Computed properties of Mo4CoGaSe2S6 (R3m)

This crystal was derived from Cr4CoGaS8 (F-43m; itself a constructed crystal) by replacing Cr by Mo, then replacing 25% of the S by Se in an ordered pattern.

We optimised the atoms and lattice with plane-wave r2SCAN in VASP, keeping the symmetry. For comparison we relaxed it with PBEsol (VASP) and the machine-learned potential PET-OMat-S.

Computing times, on virtual CPUs of a shared Intel Xeon server
Method | k-points | One run
r2SCAN (VASP) | 6×6×6 | not given
PBEsol (VASP) | 6×6×6 | not given
HSE06 (VASP) | 3×3×3 | not given
PET-OMat-S | n/a | under 1 s on 1 CPU
PBEsol+DMFT (w2dynamics) | 6×6×6 | 28 min on 8 CPUs
One run is the wall time to compute the 14-atom cell from scratch, at fixed geometry with those k-points, plus any analysis of its bands, orbitals and charges, which differs between methods. DMFT's k-points and times are for primitive cells, which can have fewer atoms, and one run covers its bands and all the iterations of its loop.

r2SCAN tends to overstate a metal's moments. The formation energy's elemental references include the S8 molecule. The density of states is a broadened average over interpolated bands, and can be 20% or more from the value at the Fermi level itself. The spins were started parallel, and another order may lie lower.

Formation energy (eV/atom): r2SCAN gives −0.761, PBEsol gives −0.700, PET-OMat-S gives −0.635
Spin moment per atom (μB): r2SCAN gives 0.14, PBEsol gives 0.13
Volume per atom (Å³): r2SCAN gives 18.06, PBEsol gives 17.47, PET-OMat-S gives 18.13
Bulk modulus (GPa): PET-OMat-S gives 114
Density of states within 0.4 eV of E_F (states/eV per atom): r2SCAN gives 0.25, PBEsol gives 0.47

It has no band gap in r2SCAN, and the states at the Fermi level are mainly Mo d and Co d. Dynamical mean-field theory (PBEsol+DMFT in w2dynamics; U = 7.3 eV and J = 0.88 eV on Co d; U = 3.2 eV and J = 0.53 eV on Mo d; a static U of 3 eV on S p and 3 eV on Se p) describes the paramagnet at 600 K. Such results depend on U and J, and a gap is typically 0.6 eV off. The paramagnet is an insulator, whose states are 84% Mo and Co d just below the gap and 81% just above. It has a gap of about 0.3 eV and unscreened d moments of up to 1.5 μB.

At 0 K, PET-OMat-S finds no imaginary vibration at the zone centre.

data_Mo4CoGaSe2S6
_symmetry_space_group_name_H-M 'R3m'
_symmetry_Int_Tables_number 160
_cell_length_a 7.107
_cell_length_b 7.107
_cell_length_c 17.339
_cell_angle_alpha 90
_cell_angle_beta 90
_cell_angle_gamma 120
loop_
_atom_site_label
_atom_site_fract_x
_atom_site_fract_y
_atom_site_fract_z
Se1 0 0 0.6186
S1 0.0279 0.5139 0.1311
Se2 0 0 0.1133
S2 0.3362 0.1681 0.2934
Mo1 0 0 0.3535
Mo2 0.1351 0.2703 0.2162
Co1 0 0 0.9842
Ga1 0 0 0.7582